Relaxed point defects in MgIn2O4 (Fd-3m)

Each is one defect in a periodic cell, named by the atoms that it adds and removes. Nearby atoms may have rearranged, and its site needn't be the most stable one. Unless it was free, the lattice is the bulk crystal's, which may come from another functional.

Mg in place of one O atom (In24Mg13O47, charge +2), loosely relaxed in r2SCAN:
84
Lattice="-8.9445 -4.4722 4.4722 -4.4722 4.4722 8.9445 -4.4722 8.9445 -4.4722" pbc="T T T"
In -6.695 8.986 -2.158
In -4.491 6.682 -2.12
O -6.707 6.796 -2.089
O -4.375 2.204 0.015
In -2.211 2.274 0.011
In -8.916 4.481 0.034
O -11.213 4.55 -0.046
O -4.533 6.788 0.031
O -6.66 8.915 0.005
O -6.759 4.572 0.094
O -9.127 6.69 0.071
In -6.728 6.749 0.076
Mg -11.304 6.581 0.157
Mg -13.234 4.63 0.41
Mg -7.806 1.129 1.119
Mg -7.788 10.111 1.154
O -4.32 0.166 2.07
In -11.17 0.024 2.249
O -11.239 2.206 2.205
O -2.258 2.217 2.172
In -4.442 2.325 2.191
O -8.909 4.579 2.198
O -6.826 6.689 2.225
O -8.978 -0.052 2.301
O -6.629 2.284 2.294
O -13.508 4.372 2.336
In -6.728 4.498 2.29
O -4.536 4.467 2.305
In -8.989 6.783 2.342
In -11.166 8.803 2.31
O -8.937 9.02 2.359
Mg -5.409 -0.944 3.135
Mg -10.064 3.383 3.364
Mg -5.594 7.857 3.361
O -8.87 -2.284 4.41
O -11.106 -0.041 4.436
In -6.686 2.171 4.445
O -4.51 2.278 4.408
O -6.747 -0.193 4.488
In -8.952 0.018 4.47
O -8.86 2.172 4.501
O -6.627 4.391 4.469
In -13.384 4.5 4.506
In -4.461 4.469 4.484
O -11.204 4.572 4.539
O -13.326 6.686 4.542
In -11.13 6.765 4.497
O -8.937 6.827 4.52
O -11.083 8.994 4.516
In -8.924 9.028 4.508
O -6.748 9.042 4.552
O -8.868 11.384 4.575
Mg -12.286 1.145 5.625
Mg -7.792 5.603 5.61
Mg -12.292 10.097 5.652
O -8.879 0.018 6.634
O -6.789 2.024 6.58
In -8.946 2.198 6.698
O -13.335 4.545 6.693
In -11.143 4.491 6.722
O -4.399 4.515 6.744
In -13.374 6.72 6.735
O -11.204 6.672 6.678
In -15.606 8.925 6.665
O -8.878 9.034 6.681
O -11.1 2.305 6.774
O -8.929 4.391 6.757
O -15.564 6.789 6.81
O -6.624 6.776 6.793
O -13.456 8.914 6.812
Mg -5.69 3.196 7.641
Mg -10.029 -1.12 7.826
Mg -10.058 7.861 7.836
O -8.958 2.323 8.915
O -11.072 4.429 8.923
In -8.857 4.504 8.882
O -13.456 6.8 8.93
O -11.219 0.083 8.998
O -13.334 2.187 8.998
In -11.147 2.268 8.954
O -6.51 4.535 8.996
In -15.609 6.727 8.986
In -13.428 2.259 11.129
O -11.202 2.197 11.271

Mg in place of one O atom (In24Mg13O47, charge +4), loosely relaxed in r2SCAN:
84
Lattice="-8.9445 -4.4722 4.4722 -4.4722 4.4722 8.9445 -4.4722 8.9445 -4.4722" pbc="T T T"
In -6.686 8.978 -2.164
In -4.479 6.673 -2.137
O -6.702 6.77 -2.112
O -4.369 2.198 0.04
In -2.218 2.279 0.012
O -11.234 4.526 -0.049
In -8.936 4.471 0.044
In -6.656 6.724 0.04
O -4.493 6.782 0.008
O -6.67 8.884 0.008
O -6.781 4.58 0.095
O -9.204 6.685 0.179
Mg -13.243 4.647 0.434
Mg -7.806 1.118 1.117
Mg -7.813 10.088 1.134
O -4.307 0.151 2.081
In -11.175 0.021 2.248
O -11.244 2.198 2.194
O -2.235 2.209 2.185
In -4.417 2.303 2.213
O -8.91 4.625 2.216
O -6.686 6.681 2.201
O -8.976 -0.057 2.306
O -6.627 2.275 2.285
O -13.497 4.362 2.345
O -4.511 4.441 2.299
In -6.678 4.474 2.255
In -8.754 6.765 2.328
O -9.048 8.896 2.324
Mg -5.384 -0.909 3.19
Mg -10.079 3.39 3.361
Mg -5.529 7.86 3.377
Mg -6.866 -2.405 4.441
O -8.877 -2.285 4.406
O -11.101 -0.042 4.435
In -6.726 2.264 4.41
O -4.552 2.266 4.429
O -6.635 4.446 4.428
O -9.028 6.821 4.419
O -11.112 8.893 4.406
In -8.959 0.008 4.467
O -8.873 2.167 4.495
In -13.377 4.496 4.503
In -4.45 4.478 4.47
O -11.19 4.619 4.547
O -13.277 6.693 4.545
In -8.932 9.038 4.507
O -6.781 9.011 4.526
O -8.903 11.334 4.541
O -6.746 -0.257 4.603
In -11.132 6.759 4.718
Mg -12.276 1.132 5.628
Mg -7.812 5.609 5.597
Mg -12.309 10.077 5.634
O -8.814 0.015 6.644
O -6.813 2.191 6.552
In -8.99 2.246 6.675
O -4.391 4.538 6.72
O -13.333 4.554 6.682
In -15.62 8.901 6.65
O -8.908 9.008 6.656
In -6.699 0.136 6.755
O -11.113 2.298 6.782
O -8.963 4.429 6.75
In -11.17 4.471 6.773
In -13.415 6.705 6.768
O -11.225 6.672 6.804
O -15.6 6.756 6.805
O -6.648 6.781 6.776
O -13.467 8.901 6.817
Mg -5.691 3.297 7.633
Mg -10.012 -1.122 7.828
Mg -10.043 7.862 7.9
O -8.933 2.313 8.885
O -11.066 4.407 8.95
In -8.855 4.504 8.888
O -11.203 0.071 8.996
O -13.302 2.188 8.997
In -11.121 2.253 8.98
O -6.5 4.553 9.007
In -15.629 6.713 8.985
O -13.484 6.797 8.951
In -13.446 2.263 11.11
O -11.18 2.203 11.298

Mg in place of one O atom (In24Mg13O47, charge +3, atomic moments summing to 0.6 μB), loosely relaxed in r2SCAN:
84
Lattice="-8.9445 -4.4722 4.4722 -4.4722 4.4722 8.9445 -4.4722 8.9445 -4.4722" pbc="T T T"
In -6.689 8.983 -2.162
In -4.485 6.68 -2.125
O -6.707 6.782 -2.1
O -4.372 2.202 0.026
In -2.214 2.275 0.011
O -11.221 4.54 -0.046
In -8.926 4.475 0.038
O -4.514 6.785 0.022
O -6.665 8.901 0.006
O -6.769 4.575 0.096
Mg -11.321 6.565 0.07
O -9.159 6.689 0.119
In -6.693 6.737 0.061
Mg -13.238 4.635 0.416
Mg -7.804 1.123 1.119
Mg -7.802 10.099 1.142
O -4.313 0.16 2.074
In -11.172 0.021 2.25
O -11.241 2.201 2.199
O -2.248 2.213 2.178
In -4.431 2.315 2.2
O -8.912 4.603 2.207
O -6.765 6.688 2.217
O -8.976 -0.055 2.303
O -6.629 2.281 2.292
O -13.503 4.368 2.337
In -6.707 4.489 2.276
O -4.526 4.455 2.304
In -8.878 6.775 2.332
In -11.17 8.931 2.295
O -8.989 8.962 2.341
Mg -5.392 -0.93 3.158
Mg -10.073 3.387 3.361
Mg -5.562 7.858 3.368
O -8.873 -2.284 4.407
O -11.104 -0.042 4.436
In -6.704 2.21 4.431
O -4.528 2.273 4.417
O -6.745 -0.216 4.54
In -8.957 0.014 4.468
O -8.867 2.17 4.497
O -6.632 4.414 4.452
In -13.382 4.497 4.501
In -4.457 4.473 4.479
O -11.197 4.595 4.542
O -13.302 6.689 4.543
O -8.98 6.827 4.472
O -11.096 8.946 4.466
In -8.926 9.039 4.509
O -6.764 9.03 4.54
In -11.131 6.762 4.602
O -8.884 11.363 4.558
Mg -12.282 1.138 5.629
Mg -7.803 5.606 5.603
Mg -12.299 10.086 5.642
O -8.85 0.015 6.638
O -6.798 2.095 6.569
In -8.965 2.219 6.686
O -13.334 4.55 6.686
In -11.156 4.482 6.746
O -4.395 4.525 6.736
O -11.212 6.673 6.733
In -15.613 8.913 6.66
O -8.893 9.024 6.669
O -11.105 2.301 6.78
O -8.945 4.407 6.752
In -13.392 6.713 6.752
O -15.581 6.772 6.806
O -6.637 6.778 6.783
O -13.46 8.909 6.813
Mg -5.694 3.245 7.635
Mg -10.022 -1.122 7.827
Mg -10.051 7.861 7.868
O -8.947 2.317 8.901
O -11.069 4.417 8.936
In -8.855 4.504 8.883
O -13.467 6.797 8.94
O -11.211 0.076 8.999
O -13.319 2.187 8.998
In -11.135 2.26 8.971
O -6.506 4.542 9
In -15.615 6.724 8.985
In -13.437 2.259 11.121
O -11.192 2.199 11.292

Mg in place of one In atom (In23Mg13O48, charge -1), relaxed in r2SCAN:
84
Lattice="-8.9445 -4.4722 4.4722 -4.4722 4.4722 8.9445 -4.4722 8.9445 -4.4722" pbc="T T T"
In -4.496 6.657 -2.291
O -6.681 6.767 -2.178
In -6.702 8.942 -2.233
O -11.137 4.405 -0.055
O -4.521 6.755 -0.077
O -6.649 8.898 -0.05
In -2.23 2.235 -0.004
In -8.96 4.471 0.017
O -6.762 4.516 0.047
In -6.706 6.707 -0.002
O -4.419 2.184 0.052
O -8.891 6.658 0.075
Mg -7.844 1.117 1.112
Mg -12.282 5.586 1.131
Mg -7.839 10.042 1.147
O -4.422 0.053 2.186
O -11.237 2.18 2.176
In -4.47 2.235 2.236
O -2.28 2.187 2.186
O -8.889 4.536 2.194
In -6.709 4.471 2.23
O -6.731 6.646 2.175
O -9.007 -0.058 2.285
O -6.66 2.282 2.284
O -13.467 4.405 2.276
O -4.518 4.417 2.284
O -11.12 6.762 2.294
In -8.915 6.757 2.289
O -8.974 8.911 2.337
In -11.129 8.965 2.284
Mg -10.074 3.354 3.339
Mg -5.583 -1.12 3.372
Mg -5.618 7.844 3.368
O -8.987 -2.19 4.426
O -11.129 -0.058 4.406
O -4.521 2.285 4.42
O -6.655 4.422 4.415
O -8.971 6.814 4.441
O -11.075 8.91 4.438
In -8.942 -0.002 4.471
O -6.756 0.055 4.536
O -8.897 2.186 4.517
In -6.709 2.235 4.473
In -13.397 4.47 4.454
O -11.219 4.536 4.525
In -4.472 4.47 4.473
O -13.34 6.658 4.523
In -11.125 6.756 4.498
Mg -8.944 8.941 4.473
O -6.809 8.975 4.504
O -8.913 11.073 4.501
Mg -12.301 1.117 5.57
Mg -7.842 5.615 5.572
Mg -12.266 10.042 5.575
O -6.765 2.207 6.648
O -8.909 8.975 6.604
O -8.877 0.055 6.658
In -8.939 2.234 6.704
O -13.365 4.516 6.651
In -11.183 4.471 6.704
O -4.414 4.52 6.656
O -11.237 6.646 6.682
In -13.414 6.707 6.708
O -15.591 6.768 6.733
In -15.646 8.943 6.71
In -6.754 8.922 6.659
O -11.129 2.282 6.754
O -8.999 4.421 6.759
O -6.647 6.735 6.766
O -13.464 8.898 6.764
Mg -10.041 -1.12 7.83
Mg -5.57 3.327 7.843
Mg -10.046 7.843 7.796
In -11.178 2.235 8.943
O -8.994 2.285 8.892
O -11.13 4.416 8.896
In -8.941 4.471 8.942
In -15.705 6.656 8.916
O -13.49 6.756 8.892
O -11.227 0.053 8.991
O -13.363 2.184 8.995
O -6.758 4.52 9
O -11.227 2.187 11.133
In -13.416 2.235 11.183

In in place of one O atom (In25Mg12O47, charge +1), loosely relaxed in r2SCAN:
84
Lattice="-8.9445 -4.4722 4.4722 -4.4722 4.4722 8.9445 -4.4722 8.9445 -4.4722" pbc="T T T"
In -4.45 6.715 -2.17
In -6.727 8.964 -2.184
O -6.64 6.798 -2.136
In -2.265 2.277 0.008
O -11.213 4.479 -0.007
In -8.915 4.521 0.039
In -6.676 6.744 0.043
O -4.488 6.822 -0.017
O -6.607 8.936 -0.021
O -4.41 2.167 0.062
Mg -13.332 4.574 0.092
O -6.733 4.57 0.091
O -8.898 6.702 0.138
Mg -7.799 1.132 1.113
Mg -7.78 10.116 1.124
In -11.827 6.072 1.578
O -4.409 0.051 2.18
O -11.222 2.214 2.192
O -2.282 2.183 2.196
In -4.465 2.25 2.249
O -13.42 4.479 2.199
O -8.904 4.604 2.222
O -6.689 6.687 2.22
In -11.159 0.022 2.255
O -8.968 -0.032 2.3
O -6.65 2.303 2.273
O -4.509 4.424 2.31
In -6.684 4.493 2.267
In -8.808 6.804 2.349
In -11.145 8.935 2.271
O -8.957 8.997 2.332
Mg -5.571 -1.123 3.352
Mg -10.044 3.364 3.37
Mg -5.54 7.864 3.379
O -8.969 -2.297 4.445
O -11.115 -0.032 4.446
In -6.735 2.197 4.412
O -4.535 2.291 4.45
In -8.939 -0.024 4.477
O -6.757 -0.014 4.547
O -8.91 2.16 4.505
O -6.642 4.399 4.458
In -13.373 4.52 4.496
In -4.471 4.464 4.505
O -11.191 4.605 4.511
O -13.276 6.701 4.517
O -8.904 6.839 4.509
O -11.082 8.996 4.457
In -8.907 9.044 4.507
O -6.733 9.042 4.535
O -8.896 11.356 4.519
In -11.064 6.804 4.606
Mg -12.301 1.131 5.616
Mg -7.782 5.591 5.632
Mg -12.29 10.116 5.634
O -6.863 2.086 6.55
O -8.868 -0.013 6.658
In -9.002 2.198 6.68
In -11.147 4.492 6.732
O -13.323 4.569 6.679
In -13.372 6.744 6.738
O -11.194 6.686 6.725
In -15.599 8.964 6.689
O -8.879 9.04 6.681
O -11.141 2.303 6.765
O -8.956 4.399 6.773
O -4.429 4.497 6.845
O -15.551 6.798 6.775
O -6.633 6.781 6.782
O -13.435 8.936 6.807
Mg -5.784 3.157 7.626
Mg -10.062 -1.124 7.844
Mg -10.036 7.863 7.875
In -11.165 2.249 8.949
O -8.964 2.29 8.879
O -11.105 4.423 8.906
In -8.909 4.463 8.944
O -13.43 6.822 8.925
O -11.234 0.05 9.006
O -13.353 2.168 9.006
O -6.567 4.496 8.987
In -15.585 6.717 8.965
O -11.218 2.183 11.132
In -13.406 2.277 11.151

In in place of one O atom (In25Mg12O47, charge +3), loosely relaxed in r2SCAN:
84
Lattice="-8.9445 -4.4722 4.4722 -4.4722 4.4722 8.9445 -4.4722 8.9445 -4.4722" pbc="T T T"
In -4.438 6.714 -2.18
O -6.611 6.807 -2.159
In -6.716 8.971 -2.188
In -2.25 2.275 0.022
O -11.221 4.509 0.034
In -8.903 4.516 0.036
In -6.661 6.737 0.026
O -4.478 6.825 -0.04
O -6.601 8.929 -0.031
O -4.39 2.165 0.065
Mg -13.337 4.57 0.085
O -6.729 4.574 0.087
O -8.891 6.7 0.129
Mg -7.8 1.128 1.122
Mg -7.792 10.102 1.128
In -11.799 6.048 1.614
O -4.391 0.053 2.174
O -11.224 2.209 2.189
O -2.271 2.179 2.196
O -13.379 4.507 2.189
O -8.906 4.618 2.215
O -6.663 6.688 2.212
In -11.162 0.013 2.252
O -8.98 -0.047 2.308
In -4.459 2.246 2.253
O -6.644 2.308 2.271
O -4.499 4.418 2.308
In -6.666 4.49 2.259
In -8.761 6.788 2.305
O -9.003 8.937 2.32
Mg -5.564 -1.112 3.341
Mg -10.041 3.369 3.372
Mg -5.524 7.86 3.388
O -11.108 -0.048 4.434
In -6.737 2.214 4.406
O -8.978 6.829 4.434
O -11.093 8.937 4.411
O -8.924 -2.303 4.49
In -8.941 -0.01 4.474
O -6.763 -0.01 4.538
O -8.91 2.166 4.505
O -4.538 2.294 4.458
O -6.642 4.416 4.453
In -13.375 4.517 4.507
In -4.471 4.467 4.5
O -11.197 4.619 4.509
O -13.283 6.7 4.524
In -8.919 9.039 4.493
O -6.758 9.033 4.533
O -8.899 11.339 4.515
In -11.106 6.789 4.655
Mg -12.294 1.128 5.613
Mg -7.802 5.607 5.613
Mg -12.284 10.104 5.622
O -6.866 2.104 6.547
O -8.876 -0.01 6.652
In -6.705 0.023 6.711
In -9.008 2.214 6.677
In -11.155 4.488 6.749
O -13.328 4.575 6.683
In -15.601 8.969 6.702
O -8.882 9.029 6.654
O -11.144 2.306 6.77
O -8.962 4.416 6.774
In -13.393 6.739 6.755
O -11.206 6.685 6.751
O -15.577 6.806 6.802
O -6.618 6.772 6.797
O -13.443 8.93 6.811
O -4.422 4.513 6.857
Mg -5.795 3.188 7.616
Mg -10.073 -1.111 7.852
Mg -10.028 7.859 7.889
O -8.954 2.295 8.876
O -11.106 4.417 8.916
In -8.914 4.468 8.945
O -13.451 6.824 8.937
O -11.241 0.053 9.026
O -13.349 2.164 9.026
In -11.159 2.246 8.955
O -6.557 4.512 8.992
In -15.591 6.719 8.976
O -11.219 2.178 11.143
In -13.393 2.276 11.166

In in place of one O atom (In25Mg12O47, charge +5), loosely relaxed in r2SCAN:
84
Lattice="-8.9445 -4.4722 4.4722 -4.4722 4.4722 8.9445 -4.4722 8.9445 -4.4722" pbc="T T T"
In -6.674 8.987 -2.163
In -4.471 6.677 -2.142
O -6.698 6.778 -2.107
O -4.388 2.195 0.042
In -2.255 2.281 0.016
In -8.876 4.418 0.042
O -11.229 4.476 -0.028
In -6.619 6.729 0.04
O -4.472 6.794 -0.002
O -6.664 8.886 0.006
O -6.753 4.586 0.095
In -11.327 6.544 0.133
O -9.171 6.692 0.181
Mg -13.301 4.567 0.401
Mg -7.798 1.106 1.12
Mg -7.82 10.078 1.128
O -4.286 0.168 2.061
In -11.187 0.011 2.249
O -11.236 2.186 2.177
O -2.238 2.214 2.182
In -4.421 2.307 2.217
O -8.909 4.638 2.198
O -6.66 6.681 2.195
O -8.974 -0.069 2.317
O -6.632 2.278 2.291
O -13.482 4.37 2.328
O -4.503 4.442 2.303
In -6.66 4.48 2.252
O -9.066 8.883 2.325
In -8.709 6.767 2.369
Mg -5.379 -0.886 3.121
Mg -10.092 3.402 3.345
Mg -5.513 7.858 3.372
O -8.915 -2.291 4.428
O -11.121 -0.044 4.433
In -6.74 2.3 4.41
O -4.565 2.27 4.438
O -6.633 4.468 4.429
O -9.027 6.826 4.44
O -11.116 8.902 4.427
In -9.003 0.062 4.459
O -8.883 2.195 4.489
In -13.367 4.504 4.492
In -4.447 4.475 4.469
O -11.186 4.63 4.537
O -13.277 6.701 4.537
In -8.941 9.037 4.519
O -6.784 8.982 4.523
O -8.902 11.332 4.523
O -6.744 -0.219 4.598
In -11.133 6.764 4.72
Mg -12.283 1.138 5.624
Mg -7.818 5.614 5.606
Mg -12.309 10.083 5.647
O -6.834 2.205 6.54
O -8.81 0.013 6.622
In -15.615 8.876 6.635
In -9.003 2.26 6.672
O -8.969 4.433 6.749
O -4.378 4.547 6.746
O -13.33 4.551 6.673
O -8.909 9.013 6.659
In -6.708 0.17 6.795
O -11.117 2.301 6.77
In -11.171 4.479 6.77
O -15.601 6.744 6.804
In -13.416 6.695 6.755
O -11.232 6.676 6.805
O -6.652 6.776 6.79
O -13.474 8.904 6.834
Mg -5.707 3.297 7.608
Mg -10.012 -1.121 7.819
Mg -10.039 7.859 7.893
O -8.942 2.304 8.887
In -8.856 4.499 8.881
O -13.476 6.767 8.943
O -11.202 0.071 8.994
O -13.295 2.182 8.997
In -11.126 2.243 8.95
O -11.066 4.388 8.958
O -6.499 4.551 8.996
In -15.615 6.666 8.972
In -13.467 2.261 11.094
O -11.186 2.195 11.331

In in place of one O atom (In25Mg12O47, charge +2, atomic moments summing to 0.7 μB), loosely relaxed in r2SCAN:
84
Lattice="-8.9445 -4.4722 4.4722 -4.4722 4.4722 8.9445 -4.4722 8.9445 -4.4722" pbc="T T T"
In -4.446 6.716 -2.173
In -6.72 8.967 -2.186
O -6.626 6.802 -2.149
In -2.257 2.275 0.016
O -11.219 4.495 0.015
In -8.911 4.518 0.039
In -6.666 6.741 0.032
O -4.481 6.823 -0.027
O -6.605 8.933 -0.026
O -4.4 2.166 0.063
Mg -13.33 4.567 0.089
O -6.732 4.573 0.089
O -8.894 6.701 0.135
Mg -7.8 1.13 1.117
Mg -7.787 10.11 1.127
In -11.815 6.063 1.594
O -4.4 0.052 2.177
O -11.224 2.211 2.19
O -2.276 2.181 2.197
O -13.399 4.494 2.195
O -8.905 4.612 2.219
O -6.676 6.687 2.214
In -11.161 0.016 2.253
O -8.974 -0.04 2.303
In -4.462 2.248 2.251
O -6.647 2.305 2.272
O -4.504 4.421 2.31
In -6.675 4.491 2.263
In -8.785 6.798 2.329
In -11.159 8.951 2.256
O -8.98 8.967 2.326
Mg -5.566 -1.117 3.348
Mg -10.044 3.367 3.37
Mg -5.533 7.862 3.382
O -11.112 -0.041 4.44
In -6.736 2.206 4.409
O -11.088 8.966 4.434
O -8.947 -2.3 4.467
In -8.941 -0.015 4.475
O -6.76 -0.012 4.544
O -8.91 2.164 4.505
O -4.537 2.293 4.454
O -6.641 4.407 4.455
In -13.375 4.518 4.501
In -4.469 4.466 4.503
O -11.195 4.611 4.51
O -13.279 6.7 4.52
O -8.94 6.833 4.473
In -8.915 9.041 4.499
O -6.747 9.036 4.534
O -8.897 11.348 4.517
In -11.085 6.796 4.629
Mg -12.297 1.129 5.615
Mg -7.791 5.598 5.623
Mg -12.288 10.109 5.627
O -6.864 2.095 6.549
O -8.871 -0.012 6.654
In -9.005 2.206 6.678
In -11.151 4.49 6.74
O -13.325 4.573 6.681
In -13.382 6.741 6.746
O -11.199 6.687 6.737
In -15.6 8.967 6.694
O -8.88 9.035 6.667
O -11.142 2.305 6.768
O -8.959 4.408 6.774
O -15.563 6.803 6.788
O -6.625 6.775 6.79
O -13.44 8.933 6.81
O -4.425 4.505 6.851
Mg -5.79 3.174 7.622
Mg -10.067 -1.117 7.848
Mg -10.032 7.862 7.881
O -8.96 2.293 8.877
O -11.105 4.42 8.911
In -8.911 4.466 8.945
O -13.441 6.823 8.931
O -11.237 0.052 9.015
O -13.352 2.166 9.015
In -11.164 2.247 8.952
O -6.562 4.504 8.99
In -15.588 6.717 8.969
O -11.217 2.182 11.139
In -13.398 2.275 11.158

In in place of one O atom (In25Mg12O47, charge +4, atomic moments summing to 0.7 μB), loosely relaxed in r2SCAN:
84
Lattice="-8.9445 -4.4722 4.4722 -4.4722 4.4722 8.9445 -4.4722 8.9445 -4.4722" pbc="T T T"
In -6.696 8.974 -2.171
In -4.468 6.681 -2.149
O -6.688 6.773 -2.117
O -4.387 2.191 0.042
In -2.246 2.281 0.013
In -8.871 4.441 0.023
O -11.213 4.499 -0.027
In -6.644 6.736 0.04
O -4.484 6.797 -0.006
O -6.653 8.899 -0.001
O -6.739 4.582 0.092
O -9.1 6.691 0.126
Mg -13.297 4.581 0.347
In -11.322 6.556 0.536
Mg -7.798 1.116 1.115
Mg -7.809 10.092 1.13
O -4.327 0.135 2.088
In -11.179 0.01 2.24
O -11.233 2.192 2.176
O -2.252 2.204 2.179
In -4.433 2.292 2.223
O -8.9 4.632 2.189
O -6.682 6.685 2.202
O -8.98 -0.053 2.301
O -6.635 2.287 2.284
O -13.492 4.376 2.296
O -4.505 4.438 2.31
In -6.667 4.484 2.261
O -9.033 8.92 2.326
In -8.75 6.779 2.353
Mg -5.442 -0.978 3.131
Mg -10.078 3.401 3.339
Mg -5.519 7.859 3.371
O -8.906 -2.28 4.428
O -11.122 -0.041 4.428
In -8.994 0.058 4.447
In -6.726 2.255 4.411
O -4.55 2.279 4.439
O -6.634 4.442 4.442
O -9.007 6.827 4.447
O -11.107 8.913 4.436
O -6.753 -0.157 4.542
O -8.884 2.198 4.487
In -13.372 4.508 4.473
In -4.451 4.473 4.488
O -11.189 4.617 4.528
O -13.282 6.7 4.522
In -8.933 9.043 4.509
O -6.774 9.002 4.521
O -8.896 11.339 4.524
In -11.13 6.759 4.665
Mg -12.29 1.137 5.623
Mg -7.806 5.612 5.607
Mg -12.3 10.083 5.636
O -6.833 2.156 6.548
O -8.841 0.021 6.618
In -8.998 2.249 6.673
O -13.332 4.555 6.663
In -13.408 6.707 6.738
In -15.611 8.922 6.667
O -8.898 9.015 6.655
In -6.713 0.101 6.784
O -11.122 2.301 6.773
O -8.962 4.428 6.753
In -11.169 4.479 6.756
O -4.393 4.533 6.778
O -11.222 6.675 6.766
O -15.59 6.772 6.802
O -6.633 6.775 6.789
O -13.457 8.906 6.816
Mg -5.722 3.264 7.613
Mg -10.028 -1.119 7.818
Mg -10.039 7.855 7.878
O -8.944 2.305 8.887
O -11.076 4.4 8.94
In -8.869 4.494 8.893
O -13.464 6.781 8.931
O -11.209 0.066 9.004
O -13.313 2.179 9.008
In -11.134 2.245 8.961
O -6.52 4.542 8.992
In -15.607 6.688 8.97
In -13.424 2.265 11.129
O -11.207 2.179 11.285

In in place of one Mg atom (In25Mg11O48, charge +1), loosely relaxed in r2SCAN:
84
Lattice="-8.9445 -4.4722 4.4722 -4.4722 4.4722 8.9445 -4.4722 8.9445 -4.4722" pbc="T T T"
In -4.482 6.67 -2.224
O -6.658 6.76 -2.183
O -11.107 4.399 -0.074
O -4.522 6.763 -0.053
O -6.658 8.892 -0.053
In -2.277 2.245 -0.009
In -8.906 4.463 -0.01
In -6.707 6.707 0.001
O -4.436 2.18 0.056
O -6.744 4.527 0.051
O -8.905 6.65 0.059
Mg -7.82 1.118 1.114
In -12.298 5.593 1.119
Mg -7.827 10.064 1.115
In -2.275 -0.009 2.244
O -4.437 0.053 2.184
O -11.24 2.196 2.175
In -4.476 2.238 2.237
O -2.275 2.174 2.175
O -8.904 4.536 2.174
In -6.704 4.47 2.237
In -8.905 6.719 2.246
O -6.743 6.658 2.18
O -8.998 -0.049 2.286
O -6.662 2.289 2.29
O -13.49 4.399 2.308
O -4.521 4.415 2.286
O -11.106 6.783 2.31
O -8.994 8.897 2.291
Mg -5.593 -1.114 3.351
Mg -10.059 3.358 3.357
Mg -5.582 7.82 3.353
O -9.018 -2.162 4.397
O -11.13 -0.049 4.417
O -4.523 2.287 4.421
O -6.655 4.426 4.419
O -8.997 6.76 4.418
O -11.125 8.897 4.421
In -8.955 0.04 4.461
O -6.77 0.042 4.534
O -8.892 2.202 4.525
In -6.707 2.242 4.469
In -13.425 4.463 4.509
O -11.242 4.537 4.512
In -4.474 4.471 4.468
O -13.357 6.649 4.511
In -11.17 6.72 4.511
In -8.942 8.944 4.474
O -6.759 8.977 4.523
O -8.882 11.139 4.534
Mg -12.301 1.118 5.595
Mg -7.826 5.589 5.59
Mg -12.301 10.065 5.589
O -8.882 0.042 6.645
In -6.698 0.039 6.718
In -8.947 2.242 6.709
O -6.761 2.201 6.654
O -13.364 4.527 6.671
In -11.178 4.47 6.712
O -4.41 4.532 6.668
In -13.415 6.708 6.709
O -11.235 6.657 6.673
In -6.708 8.944 6.707
O -8.892 8.977 6.657
O -11.126 2.289 6.754
O -8.997 4.426 6.761
O -15.599 6.76 6.758
O -6.654 6.76 6.762
O -13.468 8.892 6.758
Mg -10.065 -1.114 7.823
Mg -5.592 3.356 7.824
Mg -10.063 7.82 7.834
In -11.179 2.238 8.94
O -8.994 2.287 8.893
O -11.13 4.415 8.895
In -8.948 4.471 8.942
In -15.64 6.67 8.934
O -13.469 6.763 8.894
O -11.232 0.053 8.979
O -13.361 2.18 8.98
O -6.749 4.532 9.006
In -11.172 -0.009 11.141
In -13.425 2.245 11.139
O -11.241 2.174 11.141
